Relaxed surfaces of Mn2Al3 (P4132)

Miller indices refer to the conventional cell with roughly a = 6.5 Å. A slab's termination, or an adsorbate's site, needn't be the most stable one. Unless it was free, the lattice is the bulk crystal's, which may come from another functional.

A (100) slab (48 Al and 32 Mn atoms), relaxed in r2SCAN with the first 32 atoms held:
80
Lattice="9.1583 0 0 0 9.3087 0 0 0 26.7482" pbc="T T F"
Al 3.863 3.491 10.917
Al 8.442 8.145 10.917
Mn 6.275 2.333 11.296
Mn 1.696 6.987 11.296
Al 8.796 1.528 11.417
Al 4.216 6.183 11.417
Al 1.488 4.328 12.056
Al 6.067 8.983 12.056
Mn 2.271 1.769 12.171
Mn 6.85 6.423 12.171
Al 8.014 3.958 12.555
Al 3.434 8.612 12.555
Mn 4.598 1.769 12.94
Mn 0.019 6.423 12.94
Al 5.381 4.328 13.055
Al 0.801 8.983 13.055
Al 7.231 1.528 13.693
Al 2.652 6.183 13.693
Mn 0.594 2.333 13.815
Mn 5.173 6.987 13.815
Al 3.006 3.491 14.194
Al 7.585 8.145 14.194
Mn 0.594 4.649 14.573
Mn 5.173 9.303 14.573
Al 2.652 0.799 14.694
Al 7.231 5.453 14.694
Al 5.381 2.653 15.333
Al 0.801 7.308 15.333
Mn 0.019 0.558 15.448
Mn 4.598 5.213 15.448
Al 8.014 3.023 15.832
Al 3.434 7.678 15.832
Al 7.4 1.447 7.162
Mn 0.696 2.424 7.18
Al 2.821 6.101 7.162
Mn 5.275 7.079 7.18
Al 3.053 3.442 7.728
Al 7.632 8.096 7.728
Mn 5.089 0.241 7.768
Mn 0.51 4.895 7.768
Al 2.483 0.594 8.035
Al 7.062 5.248 8.035
Al 5.491 2.735 8.705
Al 0.912 7.389 8.705
Mn 0.02 0.544 8.888
Mn 4.599 5.198 8.888
Al 8.077 3.026 9.295
Al 3.498 7.68 9.295
Mn 6.813 0.535 9.647
Mn 2.233 5.19 9.647
Al 1.538 2.572 9.784
Al 6.117 7.227 9.784
Al 4.179 0.858 10.343
Al 8.759 5.512 10.343
Mn 6.287 4.627 10.556
Mn 1.707 9.282 10.556
Mn 6.888 0.56 16.213
Mn 2.309 5.215 16.213
Al 1.46 2.674 16.405
Al 6.04 7.329 16.405
Mn 1.712 0.042 17.039
Al 4.286 0.776 16.969
Mn 6.291 4.696 17.039
Al 8.866 5.431 16.969
Al 3.877 3.449 17.453
Al 8.457 8.103 17.453
Mn 6.275 2.322 17.871
Mn 1.696 6.976 17.871
Al 8.702 1.431 18.073
Al 4.123 6.085 18.073
Al 1.713 4.456 18.701
Al 6.292 9.111 18.701
Mn 2.183 1.82 18.929
Mn 6.762 6.475 18.929
Al 8.011 3.96 19.005
Al 3.432 8.614 19.005
Mn 4.628 1.657 19.637
Al 5.434 4.215 19.575
Mn 0.049 6.312 19.637
Al 0.854 8.869 19.575

A (321) slab (72 Al and 48 Mn atoms, net moment 0.3 μB), relaxed in r2SCAN with the first 50 atoms held:
120
Lattice="11.3842 0 0 3.839 14.0974 0 0 0 25.4512" pbc="T T F"
Mn 10.242 7.1 10.621
Mn 3.603 4.69 10.768
Mn 10.727 4.742 10.812
Al 10.944 1.963 10.997
Al 8.49 3.146 10.979
Al 12.861 13.236 11.017
Al 4.7 0.317 11.122
Al 12.886 6.299 11.113
Mn 2.706 8.72 11.249
Al 3.392 11.287 11.349
Al 2.019 1.001 11.706
Al 7.192 9.953 11.801
Al 5.881 12.384 11.821
Mn 4.113 6.855 11.862
Mn 11.699 8.585 11.89
Al 1.473 3.682 12.001
Mn 4.045 2.701 12.129
Al 8.482 5.638 12.08
Mn 6.444 7.398 12.325
Mn 6.436 2.088 12.362
Al 5.84 4.774 12.37
Mn 15.02 13.776 12.508
Mn 10.76 13.828 12.553
Al 10.977 11.049 12.737
Al 8.523 12.232 12.72
Al 9.055 8.224 12.758
Al 9.08 1.287 12.854
Al 4.733 9.403 12.862
Mn 10.285 3.708 12.99
Al 10.971 6.276 13.089
Al 13.436 10.086 13.446
Al 3.386 4.941 13.542
Mn 11.692 1.844 13.602
Mn 7.894 3.573 13.631
Al 2.076 7.372 13.562
Al 12.89 12.767 13.741
Al 4.676 0.626 13.82
Mn 4.078 11.786 13.87
Mn 2.638 2.386 14.066
Mn 6.469 11.174 14.102
Al 5.873 13.86 14.111
Mn 11.214 8.764 14.249
Mn 6.954 8.816 14.294
Al 5.25 3.212 14.499
Al 7.171 6.037 14.478
Al 4.718 7.22 14.46
Al 12.311 4.391 14.603
Al 9.113 10.373 14.595
Mn 10.318 12.794 14.73
Al 7.165 1.264 14.83
Mn 2.479 3.069 7.047
Mn 3.122 0.595 7.229
Mn 7.381 0.552 7.177
Al 5.318 2.331 7.455
Al 7.227 12.047 7.527
Al 4.742 13.184 7.597
Mn 6.548 4.741 7.705
Al 12.254 10.492 7.677
Al 9.644 11.029 8.136
Al 9.58 8.164 8.32
Mn 7.905 2.796 8.421
Mn 4.1 4.463 8.389
Al 11.084 5.937 8.361
Al 9.05 13.732 8.47
Al 9.667 0.662 8.644
Mn 10.42 3.351 8.608
Al 0.951 1.5 8.657
Mn 11.613 12.726 8.69
Mn 7.438 9.651 8.84
Mn 3.12 9.609 8.852
Mn 14.036 12.09 8.859
Al 1.525 4.256 9.246
Al 8.602 5.373 9.241
Al 3.326 6.877 9.168
Al 12.239 8.236 9.243
Al 5.346 11.274 9.328
Al 3.402 2.189 9.594
Mn 6.538 13.753 9.573
Al 5.838 6.025 9.918
Al 7.195 0.851 10.086
Al 5.827 3.255 10.087
Al 5.244 8.674 10.167
Mn 7.931 11.844 10.17
Mn 4.119 13.557 10.164
Mn 7.84 7.703 10.349
Al 12.321 10.645 10.381
Al 9.649 9.761 10.57
Mn 10.246 12.408 10.592
Al 9.618 5.086 15.175
Al 9.703 2.418 15.306
Mn 11.787 10.934 15.339
Al 14.758 14.032 15.301
Mn 11.594 6.764 15.55
Al 9.041 7.843 15.646
Mn 7.893 12.677 15.642
Al 4.721 9.759 15.695
Mn 2.627 6.114 15.759
Al 13.442 8.859 15.912
Mn 7.432 3.708 15.985
Mn 14.14 11.55 16.005
Al 0.953 2.113 16.172
Al 5.359 12.338 16.239
Al 3.396 1.041 16.269
Mn 3.054 3.653 16.265
Mn 6.439 7.8 16.416
Al 5.288 5.376 16.463
Al 12.221 13.343 16.489
Al 7.28 10.28 16.604
Al 5.83 0.061 16.962
Al 10.981 9.074 17.033
Al 9.792 11.452 16.992
Mn 7.878 5.914 17.14
Al 5.359 2.752 17.231
Mn 3.99 7.628 17.245
Al 12.16 4.667 17.298
Mn 7.925 1.69 17.415
Al 9.565 3.885 17.655
Mn 10.291 6.501 17.686
Al 12.828 7.201 17.939
Al 3.263 5.266 18.235
